Relaxed structures: Pnma CaH2(011) on Fd-3m Si(100)

2 cells of CaH2(011) on 6 of Si(100), with [01-1] along [011]; the film is strained by +0.6% and −2.1% in the plane and +0.5% along its normal. The learned potential PET-MAD placed the film on the substrate, for up to three pairs of terminations. DFT then relaxed up to 6 Å on each side of the interface, with the rest of the substrate held and the rest of the film rigid, and the same atoms of each slab alone.

The interface (48 Ca, 108 H and 102 Si atoms), relaxed in r2SCAN+rVV10:
258
Lattice="7.6806 0 0 0 11.5209 0 0 0 56" pbc="T T F"
H 1.923 1.66 6.729
H 5.763 1.66 6.729
H 1.923 5.5 6.729
H 5.763 5.5 6.729
H 1.923 9.34 6.729
H 5.763 9.34 6.729
H 1.915 3.691 7.879
H 5.755 3.691 7.879
H 1.915 7.531 7.879
H 5.755 7.531 7.879
H 1.915 11.371 7.879
H 5.755 11.371 7.879
Si 1.92 2.223 8.103
Si 5.76 2.223 8.103
Si 1.92 6.063 8.103
Si 5.76 6.063 8.103
Si 1.92 9.904 8.103
Si 5.76 9.904 8.103
Si 3.839 1.896 9.394
Si 7.679 1.896 9.394
Si 3.839 5.736 9.394
Si 7.679 5.736 9.394
Si 3.839 9.576 9.394
Si 7.679 9.576 9.394
Si 0 3.818 10.75
Si 3.841 3.818 10.75
Si 0 7.658 10.75
Si 3.841 7.658 10.75
Si 0 11.498 10.75
Si 3.841 11.498 10.75
Si 1.92 0.002 12.106
Si 5.76 0.002 12.106
Si 1.92 3.842 12.106
Si 5.76 3.842 12.106
Si 1.92 7.683 12.106
Si 5.76 7.683 12.106
Si 1.92 1.92 13.461
Si 5.76 1.92 13.461
Si 1.92 5.76 13.461
Si 5.76 5.76 13.461
Si 1.92 9.601 13.461
Si 5.76 9.601 13.461
Si 0 1.92 14.819
Si 3.84 1.92 14.819
Si 0 5.76 14.819
Si 3.84 5.76 14.819
Si 0 9.601 14.819
Si 3.84 9.601 14.819
Si 0 0 16.176
Si 3.84 0 16.176
Si 0 3.84 16.176
Si 3.84 3.84 16.176
Si 0 7.681 16.176
Si 3.84 7.681 16.176
Si 1.92 0 17.534
Si 5.76 0 17.534
Si 1.92 3.84 17.534
Si 5.76 3.84 17.534
Si 1.92 7.681 17.534
Si 5.76 7.681 17.534
Si 1.92 1.92 18.892
Si 5.76 1.92 18.892
Si 1.92 5.76 18.892
Si 5.76 5.76 18.892
Si 1.92 9.601 18.892
Si 5.76 9.601 18.892
Si 0 1.92 20.25
Si 3.84 1.92 20.25
Si 0 5.76 20.25
Si 3.84 5.76 20.25
Si 0 9.601 20.25
Si 3.84 9.601 20.25
Si 0 0 21.607
Si 3.84 0 21.607
Si 0 3.84 21.607
Si 3.84 3.84 21.607
Si 0 7.681 21.607
Si 3.84 7.681 21.607
Si 1.92 0 22.965
Si 5.76 0 22.965
Si 1.92 3.84 22.965
Si 5.76 3.84 22.965
Si 1.92 7.681 22.965
Si 5.76 7.681 22.965
Si 1.92 1.92 24.323
Si 5.76 1.92 24.323
Si 1.92 5.76 24.323
Si 5.76 5.76 24.323
Si 1.92 9.601 24.323
Si 5.76 9.601 24.323
Si 0.001 5.759 25.594
Si 3.842 1.846 25.686
Si 7.678 1.958 25.685
Si 3.842 5.761 25.717
Si 7.676 9.562 25.708
Si 3.841 9.674 25.707
Si 0.014 0.016 26.995
Si 3.85 3.754 26.995
Si 0.019 3.938 26.997
Si 0 7.561 27.023
Si 3.853 7.756 27.024
Si 3.805 0.016 27.219
Si 5.768 3.911 28.344
Si 1.932 3.773 28.361
Si 5.759 7.593 28.407
Si 1.922 7.686 28.376
Si 1.781 0.024 28.535
Si 5.854 0.022 28.491
Si 6.588 2.04 29.542
Si 2.723 5.725 29.461
Si 6.596 9.518 29.503
Si 1.362 9.507 29.739
Si 1.323 2.018 29.846
Si 5.164 5.733 29.771
H 2.199 5.574 30.927
H 6.021 9.434 30.935
H 6.014 2.365 30.951
Ca 7.679 4.24 31.767
H 7.653 6.468 31.787
H 3.812 7.821 31.805
H 3.83 1.733 31.877
Ca 3.869 3.958 31.871
H 1.971 11.185 31.856
Ca 3.674 10.01 31.981
H 7.474 0.708 32.05
Ca 0.152 10.135 32.31
H 1.919 3.734 32.819
H 5.796 4.595 32.837
Ca 5.624 6.949 32.758
Ca 1.852 7.116 32.806
Ca 1.772 1.424 32.902
H 5.692 10.523 32.944
Ca 5.628 1.242 33.021
H 1.974 9.236 33.122
H 3.525 5.684 33.572
H 7.322 2.686 33.736
H 7.228 8.363 33.759
H 3.513 0.027 33.95
H 4.298 2.902 34.209
H 0.468 5.482 34.2
H 4.301 8.629 34.313
H 0.472 11.225 34.368
H 5.83 6.433 34.943
H 1.985 1.969 35.044
H 2.017 7.566 35.004
H 5.848 0.715 35.108
Ca 2.201 4.175 35.089
Ca 6.072 4.223 35.092
Ca 2.261 9.86 35.207
Ca 6.019 9.982 35.174
Ca 3.879 1.262 36.033
Ca 0.08 1.358 36.043
Ca 3.937 7.003 36.017
Ca 0.063 7.093 35.99
H 0.289 3.608 36.128
H 4.128 4.77 36.103
H 0.289 9.313 36.139
H 4.139 10.544 36.194
H 1.791 0.004 36.92
H 5.638 2.59 36.925
H 1.791 5.764 36.92
H 5.638 8.35 36.925
H 2.678 2.885 37.383
H 6.518 5.469 37.385
H 2.678 8.645 37.383
H 6.518 11.229 37.385
H 4.171 0.711 38.169
H 0.334 1.891 38.169
H 4.171 6.471 38.169
H 0.334 7.652 38.169
Ca 0.574 4.129 38.293
Ca 4.417 4.23 38.294
Ca 0.574 9.889 38.293
Ca 4.417 9.99 38.294
Ca 2.242 1.249 39.165
Ca 6.084 1.348 39.165
Ca 2.242 7.01 39.165
Ca 6.084 7.109 39.165
H 6.326 3.582 39.291
H 2.487 4.767 39.291
H 6.326 9.342 39.291
H 2.487 10.528 39.291
H 0.137 0.004 40.074
H 3.984 2.59 40.079
H 0.137 5.764 40.074
H 3.984 8.35 40.079
H 1.024 2.885 40.537
H 4.864 5.469 40.538
H 1.024 8.645 40.537
H 4.864 11.229 40.538
H 2.517 0.711 41.322
H 6.361 1.891 41.322
H 2.517 6.471 41.322
H 6.361 7.652 41.322
Ca 6.601 4.129 41.446
Ca 2.763 4.23 41.448
Ca 6.601 9.889 41.446
Ca 2.763 9.99 41.448
Ca 0.588 1.249 42.319
Ca 4.43 1.348 42.318
Ca 0.588 7.01 42.319
Ca 4.43 7.109 42.318
H 4.672 3.582 42.444
H 0.833 4.767 42.445
H 4.672 9.342 42.444
H 0.833 10.528 42.445
H 6.164 0.004 43.227
H 2.33 2.59 43.232
H 6.164 5.764 43.227
H 2.33 8.35 43.232
H 7.051 2.885 43.69
H 3.211 5.469 43.691
H 7.051 8.645 43.69
H 3.211 11.229 43.691
H 0.855 0.713 44.439
H 4.697 1.88 44.44
H 0.855 6.474 44.439
H 4.697 7.64 44.44
Ca 4.913 4.113 44.605
Ca 1.073 4.242 44.607
Ca 4.913 9.874 44.605
Ca 1.073 10.002 44.607
Ca 6.603 1.196 45.461
Ca 2.763 1.399 45.461
Ca 6.603 6.956 45.461
Ca 2.763 7.159 45.461
H 2.973 3.631 45.59
H 6.813 4.724 45.588
H 2.973 9.391 45.59
H 6.813 10.485 45.588
H 4.474 0.037 46.374
H 0.635 2.555 46.376
H 4.474 5.798 46.374
H 0.635 8.315 46.376
H 5.369 2.739 46.729
H 1.529 5.609 46.728
H 5.369 8.499 46.729
H 1.529 11.369 46.728
H 6.867 0.505 47.634
H 3.028 2.083 47.634
H 6.867 6.266 47.634
H 3.028 7.844 47.634
Ca 6.939 4.063 47.763
Ca 3.099 4.289 47.765
Ca 6.939 9.824 47.763
Ca 3.099 10.049 47.765
Ca 4.909 1.178 48.548
Ca 1.068 1.415 48.547
Ca 4.909 6.939 48.548
Ca 1.068 7.175 48.547
H 1.218 3.673 48.788
H 5.062 4.68 48.789
H 1.218 9.433 48.788
H 5.062 10.44 48.789
H 2.879 0.319 49.29
H 6.726 2.27 49.292
H 2.879 6.08 49.29
H 6.726 8.03 49.292

The strained slab of Pnma CaH2(011) alone (48 Ca and 96 H atoms), relaxed in r2SCAN+rVV10:
144
Lattice="7.6806 0 0 0 11.5209 0 0 0 32" pbc="T T F"
H 5.932 3.186 7.048
H 2.092 5.176 7.047
H 5.932 8.948 7.047
H 2.091 10.936 7.047
H 7.595 0.803 7.5
H 3.755 1.799 7.501
H 7.595 6.564 7.501
H 3.754 7.561 7.501
Ca 3.905 4.059 7.769
Ca 0.065 4.303 7.769
Ca 3.905 9.821 7.769
Ca 0.064 10.063 7.769
Ca 1.876 1.19 8.549
Ca 5.718 1.412 8.549
Ca 1.877 6.951 8.549
Ca 5.717 7.173 8.548
H 1.936 3.389 8.65
H 5.777 4.973 8.65
H 1.936 9.15 8.65
H 5.777 10.733 8.65
H 7.287 2.729 9.568
H 3.447 5.634 9.568
H 7.286 8.489 9.568
H 3.446 11.394 9.568
H 4.335 2.92 9.905
H 0.495 5.443 9.904
H 4.335 8.68 9.905
H 0.494 11.203 9.905
H 5.847 0.757 10.711
H 2.007 1.845 10.711
H 5.847 6.518 10.711
H 2.007 7.605 10.711
Ca 2.201 4.079 10.846
Ca 6.042 4.284 10.846
Ca 2.201 9.839 10.847
Ca 6.042 10.044 10.846
Ca 3.905 1.231 11.715
Ca 0.064 1.371 11.715
Ca 3.905 6.992 11.715
Ca 0.064 7.131 11.715
H 0.272 3.601 11.852
H 4.113 4.761 11.854
H 0.272 9.361 11.853
H 4.113 10.521 11.854
H 1.764 0.006 12.615
H 5.61 2.592 12.62
H 1.764 5.766 12.615
H 5.61 8.352 12.62
H 2.65 2.887 13.078
H 6.491 5.471 13.079
H 2.65 8.648 13.078
H 6.491 11.231 13.079
H 4.144 0.713 13.863
H 0.307 1.893 13.863
H 4.144 6.473 13.863
H 0.307 7.654 13.863
Ca 0.547 4.131 13.988
Ca 4.389 4.232 13.989
Ca 0.547 9.892 13.988
Ca 4.389 9.992 13.989
Ca 2.214 1.251 14.86
Ca 6.056 1.351 14.859
Ca 2.214 7.012 14.86
Ca 6.056 7.111 14.859
H 6.299 3.584 14.985
H 2.459 4.769 14.986
H 6.299 9.344 14.985
H 2.459 10.53 14.986
H 0.11 0.006 15.768
H 3.957 2.592 15.773
H 0.11 5.766 15.768
H 3.957 8.352 15.773
H 0.997 2.887 16.231
H 4.837 5.471 16.233
H 0.997 8.648 16.231
H 4.837 11.231 16.233
H 2.49 0.713 17.017
H 6.334 1.893 17.016
H 2.49 6.473 17.017
H 6.334 7.654 17.016
Ca 6.574 4.131 17.141
Ca 2.735 4.232 17.142
Ca 6.574 9.892 17.141
Ca 2.735 9.992 17.142
Ca 0.561 1.251 18.013
Ca 4.403 1.351 18.012
Ca 0.561 7.012 18.013
Ca 4.403 7.111 18.012
H 4.645 3.584 18.139
H 0.806 4.769 18.139
H 4.645 9.344 18.139
H 0.806 10.53 18.139
H 6.137 0.006 18.921
H 2.303 2.592 18.926
H 6.137 5.766 18.921
H 2.303 8.352 18.926
H 7.023 2.887 19.384
H 3.183 5.471 19.386
H 7.023 8.648 19.384
H 3.183 11.231 19.386
H 0.828 0.715 20.134
H 4.669 1.882 20.135
H 0.828 6.476 20.134
H 4.669 7.642 20.135
Ca 4.886 4.115 20.3
Ca 1.046 4.244 20.301
Ca 4.886 9.876 20.3
Ca 1.046 10.004 20.301
Ca 6.575 1.198 21.155
Ca 2.736 1.401 21.155
Ca 6.575 6.958 21.155
Ca 2.736 7.161 21.155
H 2.945 3.633 21.285
H 6.786 4.726 21.282
H 2.945 9.393 21.285
H 6.786 10.487 21.282
H 4.447 0.039 22.069
H 0.608 2.557 22.071
H 4.447 5.8 22.069
H 0.608 8.317 22.071
H 5.341 2.741 22.423
H 1.502 5.611 22.422
H 5.341 8.502 22.423
H 1.502 11.371 22.422
H 6.84 0.508 23.328
H 3 2.085 23.328
H 6.84 6.268 23.328
H 3 7.846 23.328
Ca 6.912 4.066 23.457
Ca 3.071 4.291 23.459
Ca 6.912 9.826 23.457
Ca 3.071 10.051 23.459
Ca 4.882 1.181 24.242
Ca 1.041 1.417 24.242
Ca 4.882 6.941 24.242
Ca 1.041 7.177 24.242
H 1.19 3.675 24.483
H 5.035 4.682 24.483
H 1.19 9.435 24.483
H 5.035 10.443 24.483
H 2.852 0.321 24.984
H 6.699 2.272 24.987
H 2.852 6.082 24.984
H 6.699 8.032 24.987
